Relaxed structures from a DFT study of SiCl(CH3)2 adsorbed on Ru(0001)

They can include metastable forms and reference structures, such as a clean host or a free molecule. Learned potentials proposed many of the starting structures, and made any amorphous part.

A slab (C2ClH6Ru64Si), relaxed in rev-vdW-DF2 with the first 32 atoms held:
74
Lattice="10.8425 0 0 -5.4212 9.3898 0 0 0 25" pbc="T T F"
Ru 0 1.565 6
Ru 2.711 1.565 6
Ru 5.421 1.565 6
Ru 8.132 1.565 6
Ru -1.355 3.912 6
Ru 1.355 3.912 6
Ru 4.066 3.912 6
Ru 6.777 3.912 6
Ru -2.711 6.26 6
Ru 0 6.26 6
Ru 2.711 6.26 6
Ru 5.421 6.26 6
Ru -4.066 8.607 6
Ru -1.355 8.607 6
Ru 1.355 8.607 6
Ru 4.066 8.607 6
Ru 1.355 0.783 8.138
Ru 4.066 0.783 8.138
Ru 6.777 0.783 8.138
Ru 9.487 0.783 8.138
Ru 0 3.13 8.138
Ru 2.711 3.13 8.138
Ru 5.421 3.13 8.138
Ru 8.132 3.13 8.138
Ru -1.355 5.477 8.138
Ru 1.355 5.477 8.138
Ru 4.066 5.477 8.138
Ru 6.777 5.477 8.138
Ru -2.711 7.825 8.138
Ru 0 7.825 8.138
Ru 2.711 7.825 8.138
Ru 5.421 7.825 8.138
Ru 5.421 1.567 10.244
Ru 0.011 1.56 10.275
Ru 2.713 1.558 10.273
Ru 8.142 1.563 10.252
Ru -1.35 3.909 10.272
Ru 1.36 3.911 10.276
Ru 4.074 3.913 10.278
Ru 6.784 3.906 10.265
Ru -2.704 6.255 10.269
Ru 0.008 6.256 10.271
Ru 2.72 6.253 10.277
Ru 5.427 6.256 10.265
Ru -4.062 8.6 10.273
Ru -1.346 8.604 10.269
Ru 1.361 8.603 10.262
Ru 4.07 8.606 10.272
Ru 1.359 0.776 12.334
Ru 4.063 0.787 12.326
Ru 9.515 0.806 12.324
Ru 0.001 3.128 12.335
Ru 2.714 3.127 12.332
Ru 5.425 3.13 12.332
Ru 8.138 3.135 12.331
Ru 1.349 5.45 12.331
Ru 4.086 5.446 12.329
Ru -1.352 5.477 12.334
Ru 6.776 5.475 12.335
Ru -2.708 7.818 12.332
Ru -0.027 7.811 12.327
Ru 5.449 7.825 12.327
Ru 6.776 0.785 12.362
Ru 2.716 7.815 12.372
Si 6.974 0.389 14.7
Cl 2.73 7.843 14.843
H 9.069 1.611 15.346
H -0.5 8.446 15.273
C 0.042 9.295 15.718
H 4.767 0.759 15.755
C 8.057 1.503 15.767
H 7.605 2.507 15.809
H 0.334 9.032 16.747
H 8.135 1.107 16.792

A slab (C2ClH6Ru64Si), relaxed in rev-vdW-DF2 with the first 32 atoms held:
74
Lattice="10.8425 0 0 -5.4212 9.3898 0 0 0 25" pbc="T T F"
Ru 0 1.565 6
Ru 2.711 1.565 6
Ru 5.421 1.565 6
Ru 8.132 1.565 6
Ru -1.355 3.912 6
Ru 1.355 3.912 6
Ru 4.066 3.912 6
Ru 6.777 3.912 6
Ru -2.711 6.26 6
Ru 0 6.26 6
Ru 2.711 6.26 6
Ru 5.421 6.26 6
Ru -4.066 8.607 6
Ru -1.355 8.607 6
Ru 1.355 8.607 6
Ru 4.066 8.607 6
Ru 1.355 0.783 8.138
Ru 4.066 0.783 8.138
Ru 6.777 0.783 8.138
Ru 9.487 0.783 8.138
Ru 0 3.13 8.138
Ru 2.711 3.13 8.138
Ru 5.421 3.13 8.138
Ru 8.132 3.13 8.138
Ru -1.355 5.477 8.138
Ru 1.355 5.477 8.138
Ru 4.066 5.477 8.138
Ru 6.777 5.477 8.138
Ru -2.711 7.825 8.138
Ru 0 7.825 8.138
Ru 2.711 7.825 8.138
Ru 5.421 7.825 8.138
Ru 0.018 1.567 10.243
Ru 8.128 1.567 10.244
Ru 2.72 1.558 10.275
Ru 5.425 1.558 10.276
Ru -1.348 3.905 10.264
Ru 1.362 3.91 10.274
Ru 4.072 3.908 10.281
Ru 6.785 3.911 10.275
Ru -2.706 6.256 10.268
Ru 0.009 6.256 10.267
Ru 2.712 6.256 10.272
Ru 5.433 6.256 10.272
Ru -4.062 8.604 10.283
Ru -1.348 8.599 10.276
Ru 1.363 8.603 10.28
Ru 4.072 8.604 10.254
Ru 1.376 0.792 12.33
Ru 4.069 0.775 12.336
Ru 6.763 0.79 12.33
Ru 9.493 0.823 12.346
Ru 0.009 3.139 12.33
Ru 2.71 3.119 12.335
Ru 5.431 3.121 12.334
Ru 8.129 3.137 12.329
Ru 4.068 5.429 12.32
Ru -1.354 5.473 12.335
Ru 1.342 5.459 12.331
Ru 6.795 5.46 12.331
Ru -2.692 7.817 12.333
Ru -0.013 7.817 12.334
Ru 2.718 7.821 12.353
Ru 5.421 7.821 12.352
Cl 4.063 7.513 14.531
Si 9.48 0.521 14.662
H 1.07 0.389 15.273
H 7.042 0.39 15.256
C 0.149 0.744 15.761
C 7.96 0.742 15.751
H 0.273 1.821 15.962
H 7.835 1.819 15.954
H 0.026 0.223 16.724
H 8.076 0.218 16.712

A slab (C2ClH6Ru64Si), relaxed in rev-vdW-DF2 with the first 32 atoms held:
74
Lattice="10.8425 0 0 -5.4212 9.3898 0 0 0 25" pbc="T T F"
Ru 0 1.565 6
Ru 2.711 1.565 6
Ru 5.421 1.565 6
Ru 8.132 1.565 6
Ru -1.355 3.912 6
Ru 1.355 3.912 6
Ru 4.066 3.912 6
Ru 6.777 3.912 6
Ru -2.711 6.26 6
Ru 0 6.26 6
Ru 2.711 6.26 6
Ru 5.421 6.26 6
Ru -4.066 8.607 6
Ru -1.355 8.607 6
Ru 1.355 8.607 6
Ru 4.066 8.607 6
Ru 1.355 0.783 8.138
Ru 4.066 0.783 8.138
Ru 6.777 0.783 8.138
Ru 9.487 0.783 8.138
Ru 0 3.13 8.138
Ru 2.711 3.13 8.138
Ru 5.421 3.13 8.138
Ru 8.132 3.13 8.138
Ru -1.355 5.477 8.138
Ru 1.355 5.477 8.138
Ru 4.066 5.477 8.138
Ru 6.777 5.477 8.138
Ru -2.711 7.825 8.138
Ru 0 7.825 8.138
Ru 2.711 7.825 8.138
Ru 5.421 7.825 8.138
Ru -1.35 3.898 10.236
Ru 0.012 1.558 10.273
Ru 2.723 1.558 10.27
Ru 5.424 1.558 10.267
Ru 8.135 1.56 10.275
Ru 1.359 3.916 10.271
Ru 4.072 3.912 10.267
Ru 6.787 3.913 10.268
Ru -2.705 6.256 10.268
Ru 0.008 6.258 10.261
Ru 2.716 6.256 10.267
Ru 5.431 6.254 10.267
Ru -4.061 8.612 10.275
Ru -1.35 8.603 10.285
Ru 1.364 8.611 10.269
Ru 4.072 8.599 10.28
Ru 1.347 0.813 12.328
Ru 4.067 0.82 12.327
Ru 6.796 0.813 12.328
Ru 9.493 0.778 12.331
Ru 0.005 3.131 12.323
Ru 2.716 3.129 12.333
Ru 5.42 3.13 12.331
Ru 8.133 3.132 12.328
Ru 1.371 5.446 12.328
Ru 4.069 5.481 12.332
Ru 6.762 5.452 12.333
Ru 2.741 7.831 12.323
Ru 5.404 7.823 12.323
Ru -1.36 5.469 12.356
Ru -2.742 7.827 12.38
Ru 0.035 7.832 12.364
H -3.26 8.327 14.368
Si -1.496 6.346 14.543
Cl 0.261 7.742 14.838
C -2.865 7.553 15.087
H -3.747 6.979 15.409
H -0.308 4.591 15.848
H -2.479 8.158 15.924
H -2.074 4.461 16.027
C -1.232 5.169 15.988
H -1.178 5.718 16.941

A slab (C2ClH6Ru64Si), relaxed in rev-vdW-DF2 with the first 32 atoms held:
74
Lattice="10.8425 0 0 -5.4212 9.3898 0 0 0 25" pbc="T T F"
Ru 0 1.565 6
Ru 2.711 1.565 6
Ru 5.421 1.565 6
Ru 8.132 1.565 6
Ru -1.355 3.912 6
Ru 1.355 3.912 6
Ru 4.066 3.912 6
Ru 6.777 3.912 6
Ru -2.711 6.26 6
Ru 0 6.26 6
Ru 2.711 6.26 6
Ru 5.421 6.26 6
Ru -4.066 8.607 6
Ru -1.355 8.607 6
Ru 1.355 8.607 6
Ru 4.066 8.607 6
Ru 1.355 0.783 8.138
Ru 4.066 0.783 8.138
Ru 6.777 0.783 8.138
Ru 9.487 0.783 8.138
Ru 0 3.13 8.138
Ru 2.711 3.13 8.138
Ru 5.421 3.13 8.138
Ru 8.132 3.13 8.138
Ru -1.355 5.477 8.138
Ru 1.355 5.477 8.138
Ru 4.066 5.477 8.138
Ru 6.777 5.477 8.138
Ru -2.711 7.825 8.138
Ru 0 7.825 8.138
Ru 2.711 7.825 8.138
Ru 5.421 7.825 8.138
Ru 4.064 8.607 10.244
Ru 0.008 1.558 10.269
Ru 2.718 1.56 10.271
Ru 5.425 1.562 10.276
Ru 8.14 1.566 10.273
Ru -1.347 3.913 10.273
Ru 1.363 3.909 10.269
Ru 4.072 3.909 10.272
Ru 6.786 3.905 10.275
Ru -2.707 6.257 10.272
Ru 0.006 6.257 10.265
Ru 2.72 6.257 10.265
Ru 5.428 6.252 10.252
Ru -4.059 8.604 10.262
Ru -1.345 8.603 10.276
Ru 1.358 8.6 10.279
Ru 1.353 0.813 12.327
Ru 4.087 0.802 12.33
Ru 6.781 0.781 12.332
Ru 9.482 0.783 12.326
Ru 0.007 3.131 12.332
Ru 2.713 3.127 12.334
Ru 5.423 3.13 12.335
Ru 8.14 3.13 12.334
Ru 6.77 5.441 12.325
Ru -1.342 5.453 12.327
Ru 1.358 5.479 12.335
Ru 4.064 5.47 12.331
Ru 0.038 7.823 12.33
Ru 2.712 7.822 12.331
Ru -2.7 7.825 12.371
Ru 5.419 7.822 12.362
Si 5.863 7.834 14.7
Cl -2.714 7.812 14.842
H 0.534 0.885 15.289
H 5.897 5.405 15.333
C -5.337 9.372 15.73
H 9.836 0.142 15.773
H 4.372 6.192 15.796
C 5.465 6.325 15.757
H 5.842 6.458 16.783
H -4.956 9.249 16.756

A slab (C2ClH6Ru64Si), relaxed in rev-vdW-DF2 with the first 32 atoms held:
74
Lattice="10.8425 0 0 -5.4212 9.3898 0 0 0 25" pbc="T T F"
Ru 0 1.565 6
Ru 2.711 1.565 6
Ru 5.421 1.565 6
Ru 8.132 1.565 6
Ru -1.355 3.912 6
Ru 1.355 3.912 6
Ru 4.066 3.912 6
Ru 6.777 3.912 6
Ru -2.711 6.26 6
Ru 0 6.26 6
Ru 2.711 6.26 6
Ru 5.421 6.26 6
Ru -4.066 8.607 6
Ru -1.355 8.607 6
Ru 1.355 8.607 6
Ru 4.066 8.607 6
Ru 1.355 0.783 8.138
Ru 4.066 0.783 8.138
Ru 6.777 0.783 8.138
Ru 9.487 0.783 8.138
Ru 0 3.13 8.138
Ru 2.711 3.13 8.138
Ru 5.421 3.13 8.138
Ru 8.132 3.13 8.138
Ru -1.355 5.477 8.138
Ru 1.355 5.477 8.138
Ru 4.066 5.477 8.138
Ru 6.777 5.477 8.138
Ru -2.711 7.825 8.138
Ru 0 7.825 8.138
Ru 2.711 7.825 8.138
Ru 5.421 7.825 8.138
Ru -1.35 8.596 10.245
Ru 0.006 1.559 10.274
Ru 2.714 1.563 10.251
Ru 5.428 1.562 10.261
Ru 8.138 1.561 10.273
Ru -1.351 3.905 10.276
Ru 1.361 3.913 10.275
Ru 4.072 3.907 10.272
Ru 6.784 3.913 10.275
Ru -2.707 6.255 10.278
Ru 0.011 6.254 10.273
Ru 2.722 6.255 10.274
Ru 5.429 6.255 10.265
Ru -4.057 8.605 10.264
Ru 1.359 8.607 10.27
Ru 4.074 8.604 10.27
Ru 1.353 0.779 12.331
Ru 6.803 0.759 12.328
Ru 9.489 0.78 12.336
Ru 0.004 3.126 12.334
Ru 2.683 3.137 12.324
Ru 8.16 3.133 12.329
Ru -1.351 5.475 12.334
Ru 1.363 5.478 12.335
Ru 4.055 5.496 12.328
Ru 6.798 5.507 12.33
Ru -2.709 7.823 12.332
Ru 0.002 7.814 12.325
Ru 2.717 7.827 12.332
Ru 5.426 7.823 12.335
Ru 4.067 0.774 12.364
Ru 5.431 3.134 12.371
Si 4.307 1.144 14.702
Cl 5.418 3.117 14.845
H 6.472 0.01 15.288
H 2.222 2.384 15.342
C 5.464 0.064 15.727
H 2.139 0.666 15.791
C 2.802 1.547 15.761
H -0.36 8.428 15.761
H 5.543 0.447 16.756
H 3.103 1.798 16.79
